Relaxed structures from a DFT study of an adatom of Ni on free-standing monolayer h-BN

They can include metastable forms and reference structures, such as a clean host or a free molecule. Learned potentials proposed many of the starting structures, and made any amorphous part.

A slab (B81N81Ni), relaxed in rev-vdW-DF2:
163
Lattice="22.5838 0 0 -11.2919 19.5581 0 0 0 16" pbc="T T F"
B 7.529 0 7.026
B 10.037 0 7.017
B 12.545 0 7.025
N 7.529 1.449 7.027
N 10.037 1.449 7.019
N 12.546 1.449 7.027
B 6.274 2.174 7.037
B 8.783 2.173 7.022
B 11.292 2.173 7.022
B 13.8 2.174 7.036
N 6.274 3.622 7.033
N 8.783 3.622 7.021
N 11.292 3.622 7.021
N 13.8 3.622 7.032
B 5.02 4.347 7.038
B 7.528 4.346 7.025
B 10.037 4.346 7.02
B 12.546 4.346 7.024
B 15.055 4.347 7.037
N -2.51 5.798 7.039
N 0 5.798 7.04
N 2.51 5.797 7.036
N 5.019 5.796 7.029
N 7.528 5.795 7.022
N 10.037 5.795 7.02
N 12.546 5.795 7.022
N 15.055 5.796 7.028
N 17.564 5.797 7.035
B -3.765 6.521 7.03
B -1.255 6.521 7.032
B 1.255 6.521 7.031
B 3.765 6.52 7.028
B 6.274 6.52 7.023
B 8.783 6.519 7.021
B 11.292 6.519 7.021
B 13.801 6.519 7.023
B 16.31 6.52 7.027
N -3.764 7.969 7.019
N -1.255 7.97 7.018
N 1.255 7.969 7.019
N 3.764 7.969 7.02
N 6.273 7.968 7.021
N 8.783 7.968 7.023
N 11.292 7.968 7.022
N 13.801 7.968 7.021
N 16.31 7.969 7.019
B -5.019 8.693 7.016
B -2.509 8.693 7.014
B 0 8.693 7.015
B 2.51 8.693 7.017
B 5.019 8.692 7.02
B 7.528 8.692 7.024
B 10.037 8.692 7.026
B 12.547 8.692 7.023
B 15.056 8.692 7.019
N -5.018 10.141 7.012
N -2.509 10.142 7.008
N 0 10.142 7.008
N 2.509 10.141 7.013
N 5.018 10.141 7.02
N 7.528 10.14 7.029
N 10.037 10.14 7.034
N 12.547 10.14 7.029
N 15.056 10.141 7.019
B -6.273 10.865 7.016
B -3.764 10.866 7.008
B -1.255 10.866 7.006
B 1.255 10.866 7.009
B 3.764 10.865 7.017
B 6.273 10.864 7.028
B 8.782 10.864 7.038
B 11.292 10.864 7.038
B 13.802 10.864 7.027
N -6.272 12.314 7.018
N -3.763 12.314 7.007
N -1.255 12.314 7.004
N 1.254 12.314 7.008
N 3.763 12.314 7.019
N 6.272 12.312 7.036
N 13.803 12.312 7.035
B -7.527 13.037 7.03
B -5.018 13.038 7.013
B -2.509 13.039 7.005
B 0 13.039 7.005
B 2.509 13.038 7.014
B 5.017 13.037 7.031
N -7.526 14.486 7.039
N -5.017 14.487 7.017
N -2.509 14.487 7.007
N 0 14.487 7.007
N 2.508 14.487 7.018
N 5.016 14.486 7.039
B -6.271 15.211 7.031
B -3.763 15.211 7.013
B -1.255 15.212 7.007
B 1.254 15.211 7.013
B 3.762 15.211 7.031
N -6.271 16.659 7.038
N -3.763 16.66 7.017
N -1.255 16.66 7.01
N 1.253 16.66 7.017
N 3.761 16.659 7.038
B -5.017 17.385 7.029
B -2.509 17.385 7.014
B -0.001 17.385 7.014
B 2.507 17.385 7.029
N -5.016 18.833 7.034
N -2.509 18.834 7.018
N -0.001 18.834 7.018
N 2.507 18.833 7.034
B 2.516 0 7.1
B 5.022 0 7.051
B 15.053 0 7.051
B 17.558 0 7.099
N 5.021 1.449 7.052
N 15.054 1.449 7.052
N 0.004 1.461 7.134
N 2.512 1.45 7.096
N 17.562 1.45 7.095
N 20.071 1.461 7.133
B -1.255 2.18 7.112
B 1.258 2.179 7.1
B 3.766 2.174 7.067
B 16.309 2.174 7.066
B 18.816 2.179 7.099
N -1.255 3.627 7.073
N 1.257 3.627 7.07
N 3.765 3.623 7.053
N 16.309 3.623 7.052
N 18.818 3.627 7.069
B -2.51 4.35 7.06
B 0.001 4.35 7.061
B 2.511 4.349 7.052
B 17.563 4.349 7.051
N 8.782 12.312 7.054
N 11.292 12.312 7.054
B 7.526 13.036 7.053
B 10.037 13.037 7.068
B 12.548 13.036 7.053
N 7.525 14.483 7.071
N 10.037 14.484 7.098
N 12.55 14.483 7.07
B -8.78 15.209 7.061
B 6.271 15.209 7.061
B 8.779 15.206 7.101
B 11.295 15.206 7.101
N -8.778 16.658 7.074
N 6.269 16.658 7.074
N 8.774 16.651 7.136
N 11.3 16.651 7.136
B -10.031 17.382 7.113
B -7.524 17.384 7.06
B 5.015 17.384 7.06
B 7.522 17.382 7.113
N -10.025 18.831 7.135
N -7.522 18.833 7.069
N 5.013 18.833 7.069
N 7.516 18.831 7.134
N 10.037 18.834 7.146
B 0.021 0.012 7.212
B 20.053 0.012 7.211
B 10.037 17.361 7.214
Ni 10.036 18.835 8.996

A slab (B81N81Ni, charge -1, net moment 1 μB), relaxed in rev-vdW-DF2:
163
Lattice="22.5838 0 0 -11.2919 19.5581 0 0 0 16" pbc="T T F"
N 0 1.448 7.026
B 2.51 -0.001 7.235
B 5.019 -0.001 7.244
B 17.565 -0.001 7.244
B 20.073 -0.001 7.235
N 2.522 1.443 7.242
N 20.062 1.443 7.242
N -1.256 3.636 7.24
N 1.256 3.636 7.24
B 0 4.347 7.232
N -2.51 5.801 7.249
N 0 5.805 7.226
N 2.51 5.801 7.249
B -1.253 6.52 7.242
B 1.253 6.52 7.242
N -1.255 7.974 7.248
N 1.255 7.974 7.249
N -6.268 16.658 7.25
B -7.527 17.386 7.243
B 7.527 17.386 7.244
N -10.026 18.826 7.243
N -7.519 18.829 7.229
N 7.519 18.829 7.229
N 10.026 18.826 7.243
B 0 0.009 7.31
B 7.528 -0.001 7.26
B 10.037 -0.001 7.269
B 12.547 -0.001 7.269
B 15.056 -0.001 7.26
N 5.024 1.446 7.25
N 7.531 1.447 7.265
N 10.038 1.448 7.273
N 12.546 1.448 7.273
N 15.053 1.447 7.265
N 17.559 1.446 7.251
B -1.246 2.168 7.308
B 1.247 2.168 7.308
B 3.758 2.167 7.254
B 6.27 2.17 7.263
B 8.781 2.172 7.273
B 11.292 2.172 7.277
B 13.802 2.172 7.273
B 16.313 2.17 7.263
B 18.826 2.167 7.255
N 3.765 3.622 7.263
N 6.274 3.621 7.271
N 8.783 3.621 7.279
N 11.292 3.621 7.282
N 13.801 3.621 7.279
N 16.31 3.621 7.271
N 18.819 3.622 7.263
B -2.501 4.344 7.253
B 2.501 4.344 7.253
B 5.011 4.342 7.27
B 7.524 4.344 7.279
B 10.036 4.345 7.284
B 12.548 4.345 7.284
B 15.06 4.344 7.278
B 17.573 4.342 7.27
N 5.018 5.796 7.271
N 7.528 5.795 7.282
N 10.037 5.795 7.288
N 12.547 5.795 7.287
N 15.056 5.795 7.282
N 17.565 5.796 7.27
B -3.76 6.518 7.262
B 3.76 6.518 7.263
B 6.269 6.517 7.278
B 8.78 6.518 7.287
B 11.292 6.519 7.289
B 13.803 6.518 7.286
B 16.315 6.517 7.277
N -3.764 7.971 7.263
N 3.764 7.971 7.264
N 6.273 7.969 7.279
N 8.782 7.968 7.288
N 11.292 7.968 7.29
N 13.802 7.968 7.287
N 16.311 7.969 7.277
B -5.017 8.692 7.272
B -2.508 8.693 7.258
B 0 8.693 7.251
B 2.508 8.693 7.259
B 5.017 8.692 7.273
B 7.526 8.692 7.284
B 10.037 8.693 7.289
B 12.547 8.693 7.289
B 15.058 8.692 7.282
N -5.018 10.142 7.272
N -2.509 10.144 7.262
N 0 10.145 7.258
N 2.509 10.144 7.263
N 5.018 10.142 7.273
N 7.527 10.142 7.282
N 10.037 10.141 7.287
N 12.547 10.141 7.286
N 15.056 10.142 7.28
B -6.272 10.866 7.275
B -3.763 10.866 7.268
B -1.254 10.866 7.262
B 1.254 10.866 7.262
B 3.763 10.866 7.269
B 6.272 10.866 7.277
B 8.782 10.867 7.283
B 11.292 10.868 7.286
B 13.802 10.867 7.282
N -6.272 12.314 7.272
N -3.763 12.315 7.267
N -1.254 12.316 7.264
N 1.254 12.316 7.265
N 3.763 12.315 7.268
N 6.272 12.314 7.273
N 8.782 12.314 7.278
N 11.292 12.315 7.281
N 13.802 12.314 7.277
B -7.527 13.041 7.271
B -5.018 13.039 7.268
B -2.509 13.039 7.266
B 0 13.039 7.265
B 2.509 13.039 7.266
B 5.018 13.039 7.269
B 7.527 13.041 7.273
B 10.037 13.043 7.277
B 12.547 13.043 7.277
N -7.525 14.486 7.263
N -5.016 14.486 7.263
N -2.508 14.487 7.264
N 0 14.488 7.265
N 2.508 14.487 7.265
N 5.016 14.486 7.264
N 7.525 14.486 7.264
N 10.036 14.487 7.271
N 12.548 14.487 7.27
B -8.782 15.216 7.262
B -6.272 15.213 7.259
B -3.763 15.212 7.262
B -1.254 15.212 7.265
B 1.254 15.212 7.265
B 3.763 15.212 7.263
B 6.272 15.213 7.26
B 8.782 15.216 7.263
B 11.292 15.22 7.27
N -8.777 16.657 7.25
N -3.761 16.659 7.258
N -1.254 16.66 7.265
N 1.254 16.66 7.265
N 3.761 16.659 7.259
N 6.268 16.657 7.25
N 8.777 16.657 7.251
N 11.292 16.66 7.264
B -10.035 17.393 7.255
B -5.018 17.385 7.253
B -2.509 17.384 7.263
B 0 17.384 7.267
B 2.509 17.384 7.263
B 5.018 17.385 7.253
B 10.035 17.393 7.256
N -5.013 18.831 7.25
N -2.507 18.832 7.264
N 0 18.833 7.269
N 2.507 18.832 7.264
N 5.013 18.831 7.25
Ni -0.002 1.451 8.974

A slab (B81N81Ni, charge -2), relaxed in rev-vdW-DF2:
163
Lattice="22.5838 0 0 -11.2919 19.5581 0 0 0 16" pbc="T T F"
N 10.037 18.834 7.037
N -1.255 12.314 7.149
B 7.527 -0.001 7.176
B 10.037 -0.001 7.172
B 12.548 -0.001 7.176
N 2.51 1.45 7.211
N 5.019 1.448 7.193
N 7.528 1.448 7.181
N 10.037 1.448 7.177
N 12.546 1.448 7.181
N 15.055 1.448 7.193
N 17.564 1.449 7.21
N 0.002 1.462 7.21
N 20.073 1.462 7.21
B -1.255 2.175 7.198
B 1.248 2.172 7.208
B 3.758 2.17 7.201
B 6.27 2.172 7.188
B 8.782 2.172 7.18
B 11.293 2.172 7.18
B 13.804 2.172 7.188
B 16.317 2.17 7.201
B 18.826 2.172 7.207
N -1.255 3.63 7.177
N 1.255 3.628 7.191
N 3.764 3.623 7.193
N 6.273 3.622 7.187
N 8.783 3.622 7.181
N 11.292 3.622 7.182
N 13.801 3.622 7.187
N 16.311 3.623 7.193
N 18.819 3.628 7.19
B -2.508 4.347 7.18
B -0.001 4.347 7.18
B 2.506 4.346 7.188
B 5.015 4.345 7.188
B 7.526 4.346 7.183
B 10.037 4.346 7.182
B 12.548 4.346 7.184
B 15.059 4.345 7.188
B 17.568 4.346 7.188
N -2.509 5.8 7.171
N 0 5.8 7.171
N 2.509 5.798 7.177
N 5.018 5.796 7.181
N 7.528 5.795 7.181
N 10.037 5.795 7.182
N 12.547 5.795 7.182
N 15.056 5.796 7.181
N 17.565 5.798 7.177
B -3.763 6.52 7.171
B -1.255 6.52 7.167
B 1.254 6.52 7.171
B 3.762 6.52 7.176
B 6.272 6.519 7.18
B 8.782 6.52 7.182
B 11.292 6.52 7.182
B 13.803 6.519 7.18
B 16.312 6.52 7.177
N -3.764 7.971 7.163
N -1.255 7.971 7.159
N 1.255 7.971 7.163
N 3.764 7.969 7.17
N 6.273 7.968 7.177
N 8.782 7.968 7.182
N 11.292 7.968 7.182
N 13.802 7.968 7.177
N 16.311 7.969 7.17
B -5.018 8.693 7.164
B -2.509 8.693 7.158
B 0 8.693 7.158
B 2.509 8.693 7.164
B 5.018 8.693 7.172
B 7.527 8.694 7.18
B 10.037 8.694 7.184
B 12.547 8.694 7.18
B 15.057 8.693 7.173
N -5.018 10.142 7.159
N -2.509 10.142 7.153
N 0 10.142 7.153
N 2.508 10.142 7.159
N 5.018 10.141 7.17
N 7.527 10.141 7.181
N 10.037 10.141 7.187
N 12.547 10.141 7.181
N 15.057 10.141 7.17
B -6.273 10.866 7.164
B -3.764 10.866 7.155
B -1.255 10.866 7.151
B 1.254 10.866 7.155
B 3.763 10.866 7.164
B 6.273 10.867 7.177
B 8.782 10.869 7.188
B 11.292 10.869 7.188
B 13.802 10.867 7.177
N -6.271 12.313 7.163
N -3.763 12.314 7.153
N 1.253 12.314 7.153
N 3.762 12.313 7.163
N 6.271 12.313 7.178
N 8.782 12.314 7.194
N 11.293 12.314 7.194
N 13.804 12.313 7.178
B -7.527 13.039 7.171
B -5.018 13.038 7.158
B -2.509 13.038 7.151
B 0 13.038 7.151
B 2.509 13.038 7.158
B 5.018 13.039 7.171
B 7.527 13.041 7.189
B 10.037 13.045 7.201
B 12.547 13.041 7.189
N -7.524 14.485 7.171
N -5.016 14.486 7.159
N -2.508 14.487 7.153
N -0.001 14.487 7.153
N 2.507 14.486 7.159
N 5.014 14.485 7.171
N 7.523 14.484 7.191
N 10.037 14.486 7.211
N 12.551 14.484 7.191
B -8.782 15.212 7.18
B -6.273 15.211 7.167
B -3.764 15.211 7.158
B -1.255 15.211 7.155
B 1.254 15.211 7.158
B 3.763 15.211 7.167
B 6.272 15.212 7.181
B 8.78 15.218 7.208
B 11.294 15.218 7.207
N -8.775 16.656 7.177
N -6.269 16.658 7.171
N -3.762 16.659 7.162
N -1.255 16.66 7.159
N 1.253 16.659 7.163
N 3.759 16.658 7.171
N 6.266 16.656 7.177
N 8.772 16.653 7.21
N 11.303 16.653 7.209
B -10.036 17.384 7.198
B -7.528 17.384 7.18
B -5.019 17.384 7.171
B -2.509 17.384 7.164
B 0 17.384 7.164
B 2.509 17.384 7.171
B 5.019 17.384 7.181
B 7.527 17.384 7.198
N -10.025 18.829 7.209
N -7.523 18.832 7.19
N -5.016 18.832 7.177
N -2.509 18.833 7.169
N -0.001 18.833 7.17
N 2.507 18.832 7.177
N 5.013 18.832 7.19
N 7.516 18.829 7.209
B -8.787 19.553 7.207
B -6.275 19.556 7.188
B 3.766 19.556 7.188
B 6.277 19.553 7.207
B 20.077 -0.001 7.277
B 22.581 -0.001 7.278
B 10.037 17.388 7.277
Ni 10.04 18.833 8.963
